Relaxed structures: Pt(111) on LiYF4(101) (scheelite structure)

The metal film is strained to fit the substrate, and the learned potential PET-MAD placed it. DFT then relaxed the substrate's upper half and the film's two nearest planes, with the rest of the film rigid.

The substrate's slab alone (48 F, 12 Li and 12 Y atoms), relaxed in r2SCAN+rVV10:
72
Lattice="2.3827 -9.4239 0 8.5021 4.712 0 0 0 28.9379" pbc="T T F"
F 3.481 -6.007 5.5
F 5.52 -1.295 5.5
F 7.56 3.417 5.5
Li 4.984 -5.251 6.134
Li 0.562 -0.539 6.134
Li 7.024 -0.539 6.134
F 1.523 -4.391 6.428
F 7.985 -4.391 6.428
F 3.562 0.321 6.428
F 6.264 -6.447 6.702
F 1.841 -1.735 6.702
F 8.303 -1.735 6.702
F 3.317 -8.333 6.956
Y 2.048 -6.42 7.017
F 5.357 -3.621 6.956
Y 4.087 -1.708 7.017
F 7.397 1.091 6.956
Y 6.127 3.004 7.017
F 3.966 -6.013 8.118
Y 0.843 -3.192 8.127
Y 7.305 -3.192 8.127
F 6.006 -1.301 8.118
Y 2.883 1.52 8.127
F 8.046 3.411 8.118
F 3.114 -3.22 8.408
F 9.576 -3.22 8.408
F 5.154 1.492 8.408
F 1.379 -5.257 8.845
F 7.841 -5.257 8.845
F 3.419 -0.545 8.845
Li 4.08 -4.564 9.305
Li 10.542 -4.564 9.305
Li 6.119 0.148 9.305
F 3.661 -8.414 9.685
F 5.701 -3.703 9.685
F 7.74 1.009 9.685
F 5.693 -6.862 10.098
F 1.273 -2.166 10.103
F 7.737 -2.16 10.1
Li 7.34 -6.062 10.456
Li 9.382 -1.351 10.457
Li 2.916 -1.349 10.456
F 3.552 -5.334 10.921
F 5.606 -0.624 10.924
F 7.637 4.086 10.922
F 3.865 -2.665 11.375
F 10.326 -2.67 11.374
F 5.899 2.044 11.378
F 7.439 -4.575 11.623
F 3.024 0.148 11.604
F 9.466 0.127 11.643
Y 4.102 -7.401 11.654
Y 6.142 -2.69 11.655
Y 8.174 2.021 11.656
Y 2.88 -4.183 12.748
Y 9.34 -4.186 12.747
F 6.043 -6.981 12.841
F 1.622 -2.265 12.829
F 8.087 -2.266 12.833
Y 4.911 0.519 12.75
F 3.095 -8.86 13.074
F 5.133 -4.15 13.073
F 7.167 0.567 13.079
F 3.423 -6.201 13.353
F 5.466 -1.494 13.357
F 7.515 3.226 13.358
Li 6.379 -5.359 13.695
Li 1.923 -0.66 13.731
Li 8.44 -0.633 13.659
F 1.452 -4.591 14.275
F 7.907 -4.606 14.266
F 3.466 0.093 14.263

The strained film alone (56 Pt atoms), relaxed in r2SCAN+rVV10:
56
Lattice="2.3827 -9.4239 0 8.5021 4.712 0 0 0 28.9379" pbc="T T F"
Pt 3.718 -7.007 16.471
Pt 6.483 -7.013 16.472
Pt 5.206 -4.65 16.468
Pt 7.967 -4.653 16.469
Pt 10.734 -4.651 16.469
Pt 2.435 -4.647 16.469
Pt 1.145 -2.291 16.467
Pt 3.912 -2.296 16.468
Pt 6.682 -2.294 16.47
Pt 9.451 -2.292 16.47
Pt 2.613 0.055 16.468
Pt 5.389 0.058 16.473
Pt 8.164 0.063 16.467
Pt 6.875 2.418 16.47
Pt 4.701 -7.999 18.822
Pt 3.407 -5.646 18.823
Pt 6.179 -5.645 18.822
Pt 8.953 -5.642 18.822
Pt 2.119 -3.29 18.823
Pt 4.888 -3.291 18.822
Pt 7.657 -3.289 18.823
Pt 10.431 -3.286 18.821
Pt 0.836 -0.932 18.821
Pt 3.603 -0.933 18.822
Pt 6.369 -0.936 18.824
Pt 9.136 -0.933 18.823
Pt 5.09 1.423 18.821
Pt 7.856 1.423 18.822
Pt 2.89 -9.004 21.137
Pt 4.372 -6.648 21.137
Pt 7.141 -6.648 21.137
Pt 3.083 -4.292 21.137
Pt 5.853 -4.292 21.137
Pt 8.623 -4.292 21.137
Pt 1.795 -1.936 21.137
Pt 4.565 -1.936 21.137
Pt 7.335 -1.936 21.137
Pt 10.104 -1.936 21.137
Pt 3.277 0.42 21.137
Pt 6.046 0.42 21.137
Pt 8.816 0.42 21.137
Pt 7.528 2.776 21.137
Pt 2.955 -7.434 23.403
Pt 5.724 -7.434 23.403
Pt 1.666 -5.077 23.403
Pt 4.436 -5.078 23.403
Pt 7.206 -5.078 23.403
Pt 9.975 -5.078 23.403
Pt 3.148 -2.722 23.403
Pt 5.918 -2.722 23.403
Pt 8.687 -2.721 23.403
Pt 1.86 -0.366 23.403
Pt 4.629 -0.366 23.403
Pt 7.399 -0.366 23.403
Pt 6.111 1.99 23.403
Pt 8.88 1.99 23.403

The substrate's slab alone (48 F, 12 Li and 12 Y atoms), relaxed in r2SCAN+rVV10:
72
Lattice="2.3827 -9.4239 0 8.5021 4.712 0 0 0 28.9379" pbc="T T F"
F 3.481 -6.007 5.5
F 5.52 -1.295 5.5
F 7.56 3.417 5.5
Li 4.984 -5.251 6.134
Li 0.562 -0.539 6.134
Li 7.024 -0.539 6.134
F 1.523 -4.391 6.428
F 7.985 -4.391 6.428
F 3.562 0.321 6.428
F 6.264 -6.447 6.702
F 1.841 -1.735 6.702
F 8.303 -1.735 6.702
F 3.317 -8.333 6.956
Y 2.048 -6.42 7.017
F 5.357 -3.621 6.956
Y 4.087 -1.708 7.017
F 7.397 1.091 6.956
Y 6.127 3.004 7.017
F 3.966 -6.013 8.118
Y 0.843 -3.192 8.127
Y 7.305 -3.192 8.127
F 6.006 -1.301 8.118
Y 2.883 1.52 8.127
F 8.046 3.411 8.118
F 3.114 -3.22 8.408
F 9.576 -3.22 8.408
F 5.154 1.492 8.408
F 1.379 -5.257 8.845
F 7.841 -5.257 8.845
F 3.419 -0.545 8.845
Li 4.08 -4.564 9.305
Li 10.542 -4.564 9.305
Li 6.119 0.148 9.305
F 3.661 -8.414 9.685
F 5.701 -3.703 9.685
F 7.74 1.009 9.685
F 5.685 -6.855 10.095
F 1.263 -2.143 10.095
F 7.725 -2.143 10.095
Li 7.324 -6.035 10.461
Li 2.901 -1.323 10.461
Li 9.364 -1.323 10.461
F 3.548 -5.307 10.921
F 5.587 -0.595 10.921
F 7.627 4.117 10.921
F 3.853 -2.641 11.363
F 10.315 -2.641 11.363
F 5.892 2.071 11.363
Y 4.086 -7.372 11.648
F 7.418 -4.558 11.645
Y 6.125 -2.66 11.648
F 2.996 0.154 11.645
F 9.458 0.154 11.645
Y 8.165 2.052 11.648
F 6.032 -6.946 12.818
Y 2.873 -4.15 12.751
Y 9.336 -4.15 12.751
F 1.61 -2.234 12.818
F 8.072 -2.234 12.818
Y 4.913 0.562 12.751
F 3.082 -8.83 13.068
F 5.122 -4.118 13.068
F 7.161 0.594 13.068
F 3.4 -6.174 13.344
F 5.44 -1.462 13.344
F 7.479 3.25 13.344
Li 6.399 -5.314 13.632
Li 1.976 -0.603 13.632
Li 8.438 -0.603 13.632
F 1.438 -4.559 14.266
F 7.9 -4.56 14.266
F 3.478 0.153 14.266

The strained film alone (56 Pt atoms), relaxed in r2SCAN+rVV10:
56
Lattice="2.3827 -9.4239 0 8.5021 4.712 0 0 0 28.9379" pbc="T T F"
Pt 3.563 -7.539 16.428
Pt 2.275 -5.183 16.428
Pt 5.045 -5.183 16.428
Pt 7.814 -5.183 16.428
Pt 0.987 -2.827 16.428
Pt 3.756 -2.827 16.428
Pt 6.526 -2.827 16.428
Pt 9.296 -2.827 16.428
Pt 2.468 -0.471 16.428
Pt 5.238 -0.471 16.428
Pt 8.008 -0.471 16.428
Pt 3.95 1.885 16.428
Pt 6.72 1.885 16.428
Pt 8.201 4.241 16.428
Pt 2.153 -8.318 18.725
Pt 3.634 -5.962 18.725
Pt 6.404 -5.962 18.725
Pt 2.346 -3.606 18.725
Pt 5.116 -3.606 18.725
Pt 7.885 -3.606 18.725
Pt 1.058 -1.25 18.725
Pt 3.827 -1.25 18.725
Pt 6.597 -1.25 18.725
Pt 9.367 -1.25 18.725
Pt 2.539 1.105 18.725
Pt 5.309 1.106 18.725
Pt 8.079 1.105 18.725
Pt 6.79 3.462 18.725
Pt 2.219 -6.749 21
Pt 4.988 -6.749 21
Pt 3.7 -4.393 21
Pt 6.47 -4.393 21
Pt 9.239 -4.393 21
Pt 2.412 -2.037 21
Pt 5.182 -2.037 21
Pt 7.951 -2.037 21
Pt 1.124 0.319 21
Pt 3.894 0.319 21
Pt 6.663 0.319 21
Pt 9.433 0.319 21
Pt 5.375 2.675 21
Pt 8.145 2.675 21
Pt 3.571 -7.535 23.267
Pt 2.283 -5.179 23.267
Pt 5.053 -5.179 23.267
Pt 7.822 -5.179 23.267
Pt 0.995 -2.823 23.267
Pt 3.765 -2.823 23.267
Pt 6.534 -2.823 23.267
Pt 9.304 -2.823 23.267
Pt 2.477 -0.467 23.267
Pt 5.246 -0.467 23.267
Pt 8.016 -0.467 23.267
Pt 3.958 1.889 23.267
Pt 6.728 1.889 23.267
Pt 8.209 4.245 23.267
